Relaxed point defects in CuBS2 (Pna21)

Each is one defect in a periodic cell, named by the atoms that it adds and removes. Nearby atoms may have rearranged, and its site needn't be the most stable one. Unless it was free, the lattice is the bulk crystal's, which may come from another functional.

One S vacancy (B16Cu16S31, charge +2), loosely relaxed in r2SCAN:
63
Lattice="-5.7524 -6.9656 5.6357 5.7524 -6.9656 5.6357 -5.7524 6.9656 5.6357" pbc="T T T"
S 0.65 -2.494 2.268
S -2.211 -1.014 2.263
B -0.334 -0.909 2.81
S -3.168 -2.754 4.743
S -0.295 -0.695 4.781
S -3.505 -5.941 5.065
S 2.211 -5.945 5.103
S -0.635 -4.466 5.082
S -3.515 1.02 5.103
B -5.378 -6.113 5.629
B 0.341 -6.035 5.645
B -2.503 -4.354 5.554
B 3.199 -4.363 5.623
B -5.399 0.892 5.591
B -2.511 2.608 5.642
Cu 0.509 -2.573 5.693
Cu -2.365 -0.877 5.679
Cu -5.26 4.362 5.681
S -2.791 -4.22 7.517
S -5.382 -6.318 7.59
S 0.273 -6.184 7.609
S 3.151 -4.144 7.581
S -5.382 0.637 7.575
S -2.539 2.743 7.607
S 0.668 -9.371 7.821
S -2.229 -8.025 7.898
S 0.636 -2.412 7.915
S -2.149 -1.084 7.899
B -3.231 -9.61 8.446
B 2.543 -9.543 8.4
B -0.364 -7.809 8.417
Cu -0.724 -4.245 8.449
B -0.305 -0.804 8.448
Cu -3.336 -6.153 8.52
Cu 2.384 -6.08 8.492
Cu -3.343 0.829 8.526
Cu -6.201 2.553 8.492
Cu -6.578 -4.806 8.576
B -2.51 -2.775 8.582
B -6.538 -0.351 8.592
S -3.197 -9.758 10.4
S -0.328 -7.651 10.387
S -8.95 -2.777 10.429
S -3.124 -2.786 10.36
S -0.294 -0.698 10.406
S -6.136 -0.627 10.384
S -3.507 -5.924 10.723
S -6.388 -4.503 10.715
S -0.645 -4.507 10.71
S -0.664 -11.518 10.771
Cu 0.434 -9.669 10.837
Cu -5.265 -2.564 11.169
Cu -2.395 -7.842 11.254
B -5.366 -6.076 11.265
B -2.507 -4.358 11.281
Cu -8.16 -0.887 11.342
Cu -2.372 -0.873 11.305
S -5.408 -6.206 13.236
S -2.528 -4.176 13.221
S -2.282 -8.008 13.47
B -3.287 -9.582 14.129
Cu -3.332 -6.088 14.109
Cu -6.207 -4.28 14.168

One S vacancy (B16Cu16S31, charge -2), loosely relaxed in r2SCAN:
63
Lattice="-5.7524 -6.9656 5.6357 5.7524 -6.9656 5.6357 -5.7524 6.9656 5.6357" pbc="T T T"
S 0.667 -2.442 2.343
S -2.146 -1.041 2.363
B -0.336 -0.871 3.072
S -3.15 -2.774 4.78
S -0.322 -0.762 4.937
S -3.443 -5.883 5.038
S 2.297 -5.947 5.098
S -0.591 -4.5 5.098
S -3.501 1.038 5.074
B 0.405 -6.084 5.619
B -5.307 -5.903 5.569
B 3.309 -4.336 5.599
B -5.376 0.902 5.61
B -2.482 2.606 5.62
B -2.476 -4.35 5.653
Cu -5.216 -2.556 5.678
Cu 0.555 -2.647 5.739
Cu -2.419 -0.856 5.72
Cu -5.231 4.463 5.729
Cu -5.465 -6.496 7.429
S 0.334 -6.258 7.586
S -2.631 -4.254 7.61
S 3.268 -4.215 7.587
S -5.412 0.7 7.589
S -2.552 2.773 7.576
S 0.661 -9.401 7.88
S -2.245 -7.966 7.929
S -5.078 -2.474 7.907
S 0.676 -2.49 7.945
S -7.951 -1.056 7.883
S -2.202 -1.039 7.931
B -3.213 -9.56 8.432
B 2.543 -9.558 8.45
B -0.378 -7.844 8.413
B -3.188 -2.634 8.432
B -6.08 -0.892 8.429
Cu 2.421 -6.108 8.476
Cu -6.183 -4.428 8.464
Cu -0.555 -4.382 8.491
B -0.313 -0.873 8.459
Cu -3.336 0.874 8.5
Cu -6.214 2.6 8.496
S -3.167 -9.74 10.417
S -0.292 -7.644 10.399
S -8.907 -2.778 10.417
S -3.14 -2.752 10.423
S -6.041 -0.7 10.402
S -0.223 -0.588 10.379
S -0.611 -11.374 10.621
S -3.516 -5.914 10.638
S -6.365 -4.544 10.701
S -0.62 -4.48 10.737
B -2.525 -4.372 11.243
Cu -2.379 -7.791 11.276
B -5.326 -6.11 11.284
Cu -5.233 -2.621 11.285
Cu -8.123 -0.852 11.34
Cu -2.231 -0.881 11.388
S -5.375 -6.259 13.235
S -2.542 -4.177 13.219
B -3.189 -9.606 14.084
Cu -3.278 -6.1 14.103
Cu -6.233 -4.334 14.051

One S vacancy (B16Cu16S31, charge +1, atomic moments summing to 0.6 μB), loosely relaxed in r2SCAN:
63
Lattice="-5.7524 -6.9656 5.6357 5.7524 -6.9656 5.6357 -5.7524 6.9656 5.6357" pbc="T T T"
S -2.224 -1.01 2.24
S 0.648 -2.509 2.268
B -0.348 -0.925 2.798
S -3.164 -2.749 4.709
S -0.296 -0.7 4.771
S -3.52 -5.942 5.055
S 2.204 -5.944 5.113
S -0.663 -4.465 5.132
S -3.515 1.017 5.109
Cu -5.302 -2.712 5.246
B -5.384 -6.133 5.621
B 3.204 -4.37 5.622
B -2.555 -4.348 5.612
B -5.399 0.886 5.603
B -2.505 2.603 5.64
B 0.333 -6.03 5.669
Cu 0.517 -2.574 5.687
Cu -2.356 -0.891 5.69
Cu -5.253 4.353 5.676
S -3.117 -4.113 7.439
S -5.392 -6.35 7.582
S 0.237 -6.162 7.627
S 3.159 -4.147 7.582
S -5.36 0.635 7.596
S -2.535 2.749 7.606
S 0.663 -9.366 7.815
S -2.236 -8.01 7.909
S 0.669 -2.412 7.905
S -2.107 -1.087 7.908
B -3.23 -9.605 8.445
B 2.541 -9.541 8.39
B -0.365 -7.807 8.422
B -0.285 -0.803 8.421
Cu -3.307 -6.094 8.495
Cu 2.363 -6.078 8.493
Cu -0.76 -4.197 8.492
Cu -3.304 0.804 8.527
Cu -6.206 2.538 8.528
Cu -6.563 -4.808 8.566
B -2.373 -2.827 8.58
B -6.52 -0.341 8.608
S -3.139 -2.816 10.334
S -3.188 -9.759 10.401
S -0.322 -7.665 10.397
S -8.939 -2.779 10.428
S -0.299 -0.711 10.395
S -6.133 -0.621 10.4
S -3.498 -5.923 10.713
S -6.383 -4.504 10.708
S -0.63 -4.522 10.73
S -0.663 -11.524 10.763
Cu -5.244 -2.564 11.16
Cu -2.392 -7.838 11.262
B -5.356 -6.08 11.252
B -2.495 -4.347 11.281
Cu -8.166 -0.879 11.347
Cu -2.387 -0.901 11.277
S -5.377 -6.199 13.221
S -2.517 -4.168 13.214
S -2.26 -8.003 13.476
B -3.278 -9.576 14.12
Cu -3.305 -6.082 14.104
Cu -6.199 -4.289 14.16

One B vacancy (B15Cu16S32, charge -3), loosely relaxed in r2SCAN:
63
Lattice="-5.7524 -6.9656 5.6357 5.7524 -6.9656 5.6357 -5.7524 6.9656 5.6357" pbc="T T T"
S 0.628 -2.455 2.264
S -2.235 -1.038 2.273
B -0.339 -0.831 2.907
S -3.183 -2.794 4.747
S -0.366 -0.71 4.843
S -3.426 -5.886 5.101
S 2.266 -5.91 5.08
S -0.558 -4.481 5.066
S -3.531 1.056 5.059
B -2.444 -4.42 5.536
B 0.407 -6.072 5.572
B 3.273 -4.245 5.555
Cu -5.297 -2.654 5.644
B -5.403 0.879 5.595
B -2.517 2.634 5.622
Cu 0.484 -2.587 5.675
Cu -2.458 -0.873 5.663
Cu -5.279 4.392 5.655
S -5.471 -6.355 7.629
S 0.32 -6.281 7.56
S -2.553 -4.194 7.578
S 3.193 -4.153 7.575
S -5.433 0.684 7.563
S -2.565 2.794 7.582
S 0.626 -9.449 7.889
S -2.235 -7.982 7.882
S -5.133 -2.496 7.891
S 0.65 -2.507 7.864
S -2.271 -1.06 7.874
S -7.992 -1.025 7.888
B -3.263 -9.552 8.426
B 2.504 -9.561 8.432
B -0.368 -7.857 8.411
B -3.248 -2.627 8.419
B -6.111 -0.902 8.417
Cu -3.443 -6.071 8.483
Cu 2.391 -6.071 8.455
Cu -6.253 -4.459 8.482
Cu -0.5 -4.392 8.481
B -0.401 -0.988 8.479
Cu -3.358 0.879 8.488
Cu -6.239 2.593 8.462
S -0.269 -0.736 10.282
S -3.26 -9.667 10.378
S -0.296 -7.675 10.387
S -8.934 -2.758 10.413
S -3.186 -2.771 10.402
S -6.025 -0.701 10.373
S -0.73 -11.444 10.739
S -3.526 -5.929 10.722
S -6.401 -4.509 10.721
S -0.646 -4.511 10.713
B -2.527 -4.35 11.248
Cu -2.365 -7.821 11.291
B -5.404 -6.096 11.304
Cu -5.253 -2.608 11.295
Cu -2.258 -0.864 11.296
Cu -8.111 -0.824 11.284
S -5.444 -6.303 13.229
S -2.57 -4.182 13.212
B -3.245 -9.582 14.073
Cu -3.361 -6.063 14.169
Cu -6.276 -4.41 14.177

One B vacancy (B15Cu16S32, charge -2, atomic moments summing to 0.8 μB), loosely relaxed in r2SCAN:
63
Lattice="-5.7524 -6.9656 5.6357 5.7524 -6.9656 5.6357 -5.7524 6.9656 5.6357" pbc="T T T"
S 0.631 -2.447 2.273
S -2.242 -1.036 2.271
B -0.349 -0.823 2.901
S -3.174 -2.791 4.753
S -0.35 -0.707 4.835
S -3.398 -5.896 5.097
S 2.264 -5.923 5.085
S -0.552 -4.483 5.06
S -3.528 1.049 5.061
B 0.4 -6.081 5.583
B -2.442 -4.404 5.556
B 3.265 -4.287 5.577
Cu -5.279 -2.631 5.645
B -5.4 0.879 5.601
B -2.528 2.633 5.614
Cu 0.493 -2.589 5.667
Cu -2.435 -0.872 5.664
Cu -5.3 4.409 5.658
S -5.483 -6.348 7.612
S 0.317 -6.28 7.565
S -2.551 -4.189 7.577
S 3.203 -4.165 7.58
S -5.436 0.686 7.567
S -2.57 2.786 7.577
S 0.625 -9.447 7.891
S -2.245 -7.983 7.89
S -5.126 -2.486 7.892
S 0.648 -2.501 7.871
S -7.995 -1.027 7.892
S -2.272 -1.05 7.874
B -3.26 -9.562 8.424
B 2.506 -9.565 8.433
B -0.37 -7.856 8.415
B -3.242 -2.62 8.424
B -6.11 -0.896 8.42
Cu -3.456 -6.065 8.465
Cu 2.387 -6.075 8.46
Cu -6.234 -4.449 8.48
Cu -0.5 -4.389 8.482
B -0.41 -0.979 8.474
Cu -3.365 0.879 8.49
Cu -6.242 2.598 8.458
S -0.268 -0.712 10.282
S -3.238 -9.699 10.385
S -0.304 -7.669 10.391
S -8.956 -2.752 10.411
S -3.187 -2.771 10.405
S -6.035 -0.705 10.38
S -0.711 -11.408 10.714
S -3.523 -5.935 10.713
S -6.407 -4.509 10.721
S -0.65 -4.51 10.711
B -2.532 -4.355 11.25
Cu -2.375 -7.832 11.286
B -5.398 -6.091 11.293
Cu -5.255 -2.611 11.294
Cu -2.25 -0.87 11.292
Cu -8.097 -0.839 11.293
S -5.445 -6.302 13.219
S -2.575 -4.187 13.215
B -3.245 -9.585 14.07
Cu -3.374 -6.085 14.174
Cu -6.286 -4.423 14.16

One interstitial S atom (B16Cu16S33, charge -2), loosely relaxed in r2SCAN:
65
Lattice="-5.7524 -6.9656 5.6357 5.7524 -6.9656 5.6357 -5.7524 6.9656 5.6357" pbc="T T T"
S 0.658 -2.434 2.255
S -2.25 -1.073 2.252
B -0.381 -0.881 2.788
S -3.14 -2.883 4.751
S -0.378 -0.634 4.754
S -4.027 -6.036 4.94
S 2.06 -5.866 5.105
S -3.522 1.007 5.105
S -1.504 -5.967 5.236
S -0.17 -3.773 5.254
Cu -5.259 -2.795 5.523
B 3.135 -4.35 5.595
Cu -2.44 -0.939 5.641
B -2.56 2.591 5.629
B -1.971 -4.152 5.653
B -5.385 0.836 5.66
Cu -5.288 4.375 5.66
B 0.249 -5.561 5.774
Cu 0.973 -2.01 5.803
S -5.509 -6.313 7.55
S -2.465 -4.193 7.568
S 3.128 -4.163 7.589
S -5.486 0.609 7.581
S -2.601 2.767 7.586
S 0.38 -6.157 7.697
S -5.076 -2.635 7.725
S 0.657 -9.409 7.938
S -2.204 -7.985 7.863
S -7.974 -1.072 7.929
S -2.318 -1.05 7.872
S 0.645 -2.37 7.974
B -3.218 -9.548 8.42
Cu -3.41 -6.083 8.383
B -3.246 -2.684 8.417
B -6.077 -1.13 8.38
B 2.553 -9.624 8.452
B -0.356 -7.779 8.452
Cu 2.453 -6.111 8.519
Cu -6.306 -4.43 8.453
B -0.47 -0.86 8.468
Cu -3.46 0.889 8.515
Cu -0.46 -4.277 8.584
Cu -6.179 2.603 8.58
S -5.696 -1.079 10.157
S -2.991 -9.671 10.339
S -0.296 -7.704 10.421
S -3.218 -2.883 10.406
S -8.968 -2.778 10.443
S -0.637 -0.845 10.41
S -0.829 -11.593 10.721
S -3.552 -5.947 10.674
S -6.456 -4.527 10.679
S -0.631 -4.548 10.773
B 0.081 -13.22 11.183
B -5.472 -6.062 11.235
B -2.502 -4.41 11.261
Cu -7.643 -1.237 11.317
Cu -2.681 -0.855 11.33
Cu -2.413 -7.758 11.364
Cu -5.279 -2.819 11.41
S -5.539 -6.238 13.2
S -2.544 -4.252 13.25
B -3.248 -9.555 14.12
Cu -3.468 -6.164 14.081
Cu -6.278 -4.321 14.142

One interstitial S atom (B16Cu16S33, charge -1, atomic moments summing to 0.8 μB), loosely relaxed in r2SCAN:
65
Lattice="-5.7524 -6.9656 5.6357 5.7524 -6.9656 5.6357 -5.7524 6.9656 5.6357" pbc="T T T"
S 0.658 -2.455 2.264
S -2.249 -1.078 2.261
B -0.381 -0.901 2.796
S -3.13 -2.885 4.758
S -0.377 -0.652 4.758
S -3.938 -6.164 4.997
S 2.081 -5.89 5.094
S -1.372 -5.84 5.085
S -3.523 1.001 5.107
S -0.11 -3.732 5.309
B -5.638 -6.301 5.581
B 3.19 -4.382 5.587
Cu -5.233 -2.771 5.554
B -2.546 2.587 5.628
B -1.931 -4.078 5.67
Cu -2.44 -0.93 5.651
B -5.39 0.824 5.67
Cu -5.322 4.341 5.669
B 0.325 -5.531 5.819
Cu 1.053 -1.966 5.814
S -5.512 -6.328 7.562
S -2.461 -4.196 7.554
S 3.147 -4.184 7.578
S -5.483 0.586 7.6
S -2.584 2.764 7.577
S 0.372 -6.155 7.692
S -2.214 -7.969 7.841
S -5.079 -2.626 7.763
S 0.658 -9.414 7.933
S -7.992 -1.089 7.879
S -2.307 -1.05 7.879
S 0.644 -2.379 7.979
B -3.209 -9.554 8.394
B -0.36 -7.796 8.425
Cu -3.415 -6.073 8.393
B -3.236 -2.677 8.41
B -6.127 -1.14 8.405
B 2.555 -9.624 8.453
Cu 2.45 -6.116 8.519
Cu -6.292 -4.437 8.468
B -0.463 -0.864 8.475
Cu -3.46 0.887 8.507
Cu -0.464 -4.28 8.599
Cu -6.171 2.578 8.58
S -5.988 -1.159 10.231
S -2.952 -9.706 10.317
S -0.289 -7.712 10.406
S -3.208 -2.866 10.391
S -9.007 -2.81 10.43
S -0.64 -0.854 10.422
S -0.748 -11.61 10.711
S -3.563 -5.939 10.675
S -6.444 -4.528 10.692
S -0.649 -4.568 10.781
B -5.471 -6.071 11.238
Cu -8.122 -0.853 11.199
Cu -2.397 -7.758 11.315
B -2.518 -4.407 11.27
Cu -2.687 -0.865 11.342
Cu -5.2 -2.815 11.399
S -5.526 -6.251 13.21
S -2.551 -4.254 13.255
B -3.249 -9.574 14.108
Cu -3.465 -6.169 14.095
Cu -6.266 -4.338 14.13

One interstitial B atom (B17Cu16S32, charge +3), loosely relaxed in r2SCAN:
65
Lattice="-5.7524 -6.9656 5.6357 5.7524 -6.9656 5.6357 -5.7524 6.9656 5.6357" pbc="T T T"
S -2.278 -0.987 2.245
S 0.597 -2.459 2.251
B -0.383 -0.859 2.793
S -3.204 -2.816 4.717
S -0.352 -0.71 4.742
S -3.521 -6.006 5.018
S -0.639 -4.502 4.995
S 2.212 -5.97 5.082
S -3.548 0.985 5.058
B -2.516 -4.443 5.396
B 0.335 -6.074 5.46
B -5.395 -6.098 5.593
B 3.225 -4.376 5.592
Cu 0.466 -2.611 5.602
B -2.538 2.583 5.602
Cu -5.24 -2.669 5.668
Cu -2.396 -0.927 5.656
B -5.364 0.741 5.667
Cu -5.284 4.355 5.661
S -2.568 -4.197 7.458
S -5.374 -6.27 7.578
S 0.125 -6.251 7.562
S 3.182 -4.207 7.553
S -5.394 0.641 7.603
S -2.585 2.756 7.563
S 0.707 -2.356 7.786
S 0.627 -9.403 7.872
S -2.254 -8.062 7.871
S -5.082 -2.51 7.893
S -2.227 -1.06 7.878
S -7.942 -1.046 7.862
B -1.217 -5.134 8.224
B -3.283 -9.623 8.428
B 2.493 -9.558 8.402
Cu -3.207 -6.09 8.41
B -6.09 -0.924 8.423
B -0.358 -0.832 8.417
Cu -6.28 2.555 8.383
B -0.401 -7.919 8.484
Cu 2.249 -6.032 8.463
Cu -6.258 -4.403 8.46
B -3.238 -2.566 8.503
Cu -3.331 0.852 8.489
Cu 0.045 -3.875 9.148
S -3.215 -9.771 10.378
S -0.344 -7.745 10.427
S -8.982 -2.809 10.365
S -3.188 -2.792 10.418
S -6.086 -0.725 10.373
S -0.332 -0.709 10.379
S -0.652 -11.499 10.694
S -3.567 -5.964 10.687
S -6.429 -4.518 10.686
S -0.702 -4.617 10.929
B -5.448 -6.097 11.221
Cu -2.423 -7.861 11.283
B -2.642 -4.394 11.276
Cu -5.286 -2.619 11.291
Cu -8.138 -0.929 11.281
Cu -2.383 -0.888 11.298
S -5.467 -6.233 13.189
S -2.626 -4.204 13.216
B -3.176 -9.561 14.017
Cu -3.384 -6.146 14.071
Cu -6.273 -4.35 14.109

One interstitial B atom (B17Cu16S32, charge +2, atomic moments summing to 0.7 μB), loosely relaxed in r2SCAN:
65
Lattice="-5.7524 -6.9656 5.6357 5.7524 -6.9656 5.6357 -5.7524 6.9656 5.6357" pbc="T T T"
S -2.282 -0.996 2.242
S 0.598 -2.456 2.257
B -0.386 -0.86 2.792
S -3.213 -2.796 4.712
S -0.338 -0.704 4.745
S -3.534 -5.988 5.014
S -0.644 -4.507 4.991
S 2.215 -5.968 5.076
S -3.542 0.995 5.058
B -2.526 -4.415 5.419
B 0.331 -6.09 5.478
B -5.401 -6.087 5.588
B 3.226 -4.38 5.595
Cu 0.469 -2.615 5.615
Cu -2.391 -0.912 5.647
B -2.53 2.584 5.599
Cu -5.253 -2.629 5.656
B -5.372 0.789 5.672
Cu -5.23 4.426 5.653
S -2.579 -4.217 7.418
S 0.109 -6.246 7.512
S -5.394 -6.272 7.574
S 3.175 -4.215 7.558
S -5.393 0.622 7.617
S -2.594 2.75 7.564
S 0.696 -2.378 7.81
S 0.619 -9.407 7.863
S -2.258 -8.073 7.867
S -5.081 -2.521 7.886
S -7.945 -1.058 7.86
S -2.225 -1.071 7.871
B -1.277 -5.2 8.214
B -3.286 -9.623 8.431
B 2.477 -9.555 8.412
Cu -3.232 -6.117 8.426
B -6.086 -0.939 8.428
B -0.357 -0.842 8.412
Cu -6.284 2.549 8.395
B -0.4 -7.906 8.451
Cu 2.228 -6.04 8.457
Cu -6.261 -4.405 8.464
B -3.227 -2.601 8.473
Cu -3.331 0.834 8.487
Cu -0.04 -3.908 9.14
S -3.212 -9.776 10.382
S -0.34 -7.698 10.399
S -8.95 -2.801 10.366
S -3.164 -2.816 10.4
S -6.084 -0.739 10.368
S -0.34 -0.692 10.374
S -0.652 -11.482 10.693
S -3.538 -5.962 10.702
S -6.413 -4.52 10.694
S -0.636 -4.547 11.046
B -5.422 -6.094 11.228
Cu -2.401 -7.872 11.277
B -2.58 -4.399 11.294
Cu -5.255 -2.624 11.278
Cu -8.145 -0.91 11.278
Cu -2.389 -0.9 11.29
S -5.464 -6.237 13.193
S -2.643 -4.197 13.237
B -3.184 -9.57 14.026
Cu -3.383 -6.153 14.071
Cu -6.281 -4.352 14.106

S in place of one Cu atom (B16Cu15S33, charge +1), loosely relaxed in r2SCAN:
64
Lattice="-5.7524 -6.9656 5.6357 5.7524 -6.9656 5.6357 -5.7524 6.9656 5.6357" pbc="T T T"
S 0.66 -2.456 2.218
S -2.193 -1.016 2.248
B -0.328 -0.881 2.769
S -0.295 -0.794 4.741
S -3.152 -2.781 4.805
S -3.482 -5.941 5.059
S 2.252 -5.922 5.061
S -0.624 -4.488 5.062
S -3.591 1.003 5.054
B -5.351 -6.096 5.572
B 0.359 -6.063 5.562
B -2.479 -4.36 5.631
B 3.25 -4.347 5.567
B -5.451 0.905 5.635
B -2.593 2.55 5.569
Cu -5.223 4.368 5.632
Cu -5.255 -2.568 5.651
Cu 0.534 -2.644 5.667
Cu -2.38 -0.852 5.653
S -5.415 -6.257 7.542
S 3.197 -4.179 7.537
S 0.312 -6.216 7.566
S -2.54 -4.189 7.58
S -5.452 0.736 7.582
S -2.589 2.756 7.552
S -2.238 -7.978 7.862
S -5.112 -2.439 7.889
S 0.654 -2.449 7.885
S -7.985 -1.018 7.892
S -2.227 -1.022 7.874
S 0.701 -9.264 8.164
B -3.234 -9.568 8.412
Cu -6.232 -4.342 8.418
B -3.22 -2.603 8.42
B -0.362 -0.883 8.426
B -6.111 -0.84 8.448
B 2.663 -9.565 8.503
B -0.435 -7.695 8.486
Cu -3.371 -6.077 8.471
Cu 2.384 -6.083 8.455
Cu -0.475 -4.332 8.483
Cu -3.374 0.871 8.462
Cu -6.269 2.638 8.474
S -3.169 -9.734 10.369
S -0.384 -7.621 10.44
S -8.907 -2.786 10.376
S -3.175 -2.737 10.358
S -6.018 -0.673 10.378
S -0.305 -0.704 10.384
S -0.615 -11.472 10.645
S -6.529 -4.749 10.573
S -3.549 -5.912 10.691
S -0.666 -4.48 10.709
B -5.415 -6.185 11.222
B -2.536 -4.309 11.22
Cu -2.446 -7.811 11.313
Cu -8.068 -0.879 11.266
Cu -2.381 -0.878 11.278
S -5.521 -3.183 11.996
S -5.433 -6.289 13.189
S -2.581 -4.168 13.211
Cu -6.191 -4.257 13.962
B -3.222 -9.564 14.05
Cu -3.369 -6.075 14.103

S in place of one B atom (B15Cu16S33, charge +1), loosely relaxed in r2SCAN:
64
Lattice="-5.7524 -6.9656 5.6357 5.7524 -6.9656 5.6357 -5.7524 6.9656 5.6357" pbc="T T T"
S 0.624 -2.416 2.275
S -2.227 -1.013 2.286
B -0.385 -0.872 2.938
S -3.192 -2.83 4.748
S -0.392 -0.705 4.877
S -3.113 -6.013 4.975
S 2.261 -5.897 5.066
S -0.545 -4.47 5.054
S -3.54 1.045 5.058
S -5.419 -6.167 5.546
B 0.407 -6.079 5.596
B -2.393 -4.362 5.586
B 3.15 -4.251 5.594
B -5.402 0.883 5.605
B -2.55 2.611 5.617
Cu 0.453 -2.574 5.686
Cu -5.223 -2.543 5.676
Cu -2.492 -0.887 5.652
Cu -5.258 4.297 5.695
S 0.325 -6.268 7.561
S -2.56 -4.214 7.56
S 3.171 -4.17 7.566
S -5.442 0.697 7.565
S -2.616 2.787 7.572
S 0.663 -9.417 7.882
S -2.214 -8.005 7.894
S -5.117 -2.476 7.889
S 0.639 -2.497 7.877
S -7.979 -1.045 7.876
S -2.279 -1.044 7.856
S -5.399 -6.254 7.962
B -0.406 -0.951 8.331
B -3.267 -9.553 8.431
B 2.523 -9.572 8.425
B -0.34 -7.846 8.426
B -3.242 -2.633 8.412
B -6.102 -0.883 8.414
Cu 2.38 -6.07 8.469
Cu -0.506 -4.395 8.477
Cu -6.294 -4.341 8.533
Cu -3.375 0.876 8.478
Cu -6.228 2.609 8.459
Cu -3.292 -6.121 8.553
S -0.407 -0.924 10.283
S -3.296 -9.664 10.394
S -0.316 -7.653 10.388
S -8.949 -2.766 10.4
S -3.194 -2.79 10.384
S -5.982 -0.705 10.369
S -0.838 -11.133 10.58
S -0.655 -4.52 10.697
S -3.528 -5.934 10.758
S -6.419 -4.499 10.757
Cu -2.378 -7.828 11.29
B -5.415 -6.079 11.293
B -2.519 -4.352 11.256
Cu -5.253 -2.611 11.299
Cu -7.985 -0.975 11.318
Cu -2.399 -0.871 11.32
S -2.545 -4.172 13.206
S -5.446 -6.274 13.257
B -3.238 -9.571 14.065
Cu -3.332 -6.094 14.068
Cu -6.299 -4.337 14.053

Cu in place of one S atom (B16Cu17S31, charge +3), loosely relaxed in r2SCAN:
64
Lattice="-5.7524 -6.9656 5.6357 5.7524 -6.9656 5.6357 -5.7524 6.9656 5.6357" pbc="T T T"
S 0.679 -2.466 2.241
S -2.204 -1.019 2.254
B -0.326 -0.899 2.803
S -3.148 -2.778 4.744
S -0.313 -0.703 4.772
S -3.495 -5.945 5.067
S 2.242 -5.938 5.08
S -0.619 -4.499 5.083
S -3.52 1.033 5.09
Cu -5.275 -2.642 5.387
B -5.367 -6.102 5.629
B 0.38 -6.063 5.627
B -2.49 -4.366 5.576
B 3.22 -4.347 5.622
B -5.405 0.911 5.553
B -2.509 2.616 5.631
Cu 0.508 -2.58 5.666
Cu -2.407 -0.879 5.671
Cu -5.248 4.37 5.662
S -5.367 -6.306 7.587
S 0.328 -6.244 7.579
S -2.64 -4.228 7.554
S 3.157 -4.14 7.575
S -5.451 0.698 7.565
S -2.531 2.76 7.597
S 0.677 -9.405 7.839
Cu -4.593 -1.504 7.817
S -2.21 -8.019 7.9
S 0.627 -2.426 7.895
S -2.177 -1.055 7.886
B -3.213 -9.595 8.446
B 2.556 -9.558 8.402
B -0.343 -7.841 8.405
Cu -0.552 -4.363 8.446
Cu -3.314 -6.13 8.494
Cu 2.405 -6.08 8.488
B -2.821 -2.677 8.509
B -0.241 -0.815 8.461
B -6.444 -0.547 8.54
Cu -3.375 0.861 8.491
Cu -6.194 2.663 8.507
Cu -6.549 -4.766 8.552
S -3.187 -9.748 10.397
S -0.332 -7.648 10.391
S -8.941 -2.774 10.411
S -3.143 -2.767 10.362
S -6.131 -0.655 10.38
S -0.286 -0.694 10.394
S -3.511 -5.928 10.707
S -6.385 -4.51 10.7
S -0.643 -4.486 10.692
S -0.633 -11.487 10.777
B -5.377 -6.087 11.247
Cu -5.264 -2.586 11.177
Cu -2.402 -7.832 11.269
B -2.512 -4.368 11.255
Cu -8.16 -0.885 11.339
Cu -2.363 -0.87 11.297
S -5.435 -6.217 13.22
S -2.514 -4.188 13.206
S -2.327 -7.968 13.49
B -3.279 -9.568 14.105
Cu -3.409 -6.027 14.116
Cu -6.207 -4.298 14.181

Cu in place of one S atom (B16Cu17S31, charge -1), relaxed in r2SCAN:
64
Lattice="-5.7524 -6.9656 5.6357 5.7524 -6.9656 5.6357 -5.7524 6.9656 5.6357" pbc="T T T"
S 0.617 -2.471 2.337
S -2.172 -1.03 2.364
B -0.349 -0.914 3.087
S -3.185 -2.772 4.763
S -0.347 -0.773 4.944
S -3.477 -5.892 5.019
S 2.274 -5.949 5.087
S -0.619 -4.507 5.075
S -3.532 1.039 5.064
B -5.354 -5.91 5.503
B 0.383 -6.088 5.608
B -2.501 -4.362 5.596
B 3.287 -4.344 5.586
B -5.404 0.902 5.603
B -2.513 2.606 5.603
Cu 0.531 -2.665 5.722
Cu -5.246 -2.559 5.665
Cu -2.456 -0.857 5.701
Cu -5.257 4.488 5.726
Cu -5.668 -6.593 7.312
S 0.31 -6.242 7.578
S -2.601 -4.217 7.582
S 3.28 -4.218 7.574
S -5.429 0.687 7.578
S -2.585 2.785 7.558
S 0.618 -9.38 7.869
S -2.307 -7.95 7.907
S -5.095 -2.481 7.895
S 0.671 -2.491 7.918
S -7.967 -1.063 7.884
S -2.228 -1.043 7.908
B -3.274 -9.574 8.427
B 2.508 -9.559 8.437
B -0.402 -7.81 8.414
Cu -6.117 -4.5 8.436
B -3.224 -2.613 8.44
B -6.099 -0.9 8.427
B -0.339 -0.891 8.426
Cu 2.39 -6.087 8.467
Cu -3.661 -6.034 8.462
Cu -0.534 -4.36 8.492
Cu -3.358 0.877 8.488
Cu -6.255 2.566 8.477
S -0.248 -0.595 10.338
S -3.197 -9.746 10.403
S -0.327 -7.641 10.387
S -8.939 -2.784 10.405
S -3.165 -2.748 10.421
S -6.065 -0.701 10.395
S -0.639 -11.369 10.59
S -3.533 -5.936 10.707
S -6.389 -4.547 10.694
S -0.64 -4.472 10.731
B -2.527 -4.345 11.247
Cu -2.385 -7.84 11.293
B -5.387 -6.112 11.3
Cu -5.261 -2.619 11.276
Cu -8.151 -0.864 11.304
Cu -2.224 -0.868 11.395
S -5.416 -6.259 13.231
S -2.577 -4.175 13.212
Cu -6.272 -4.316 14.023
B -3.195 -9.615 14.077
Cu -3.308 -6.11 14.082
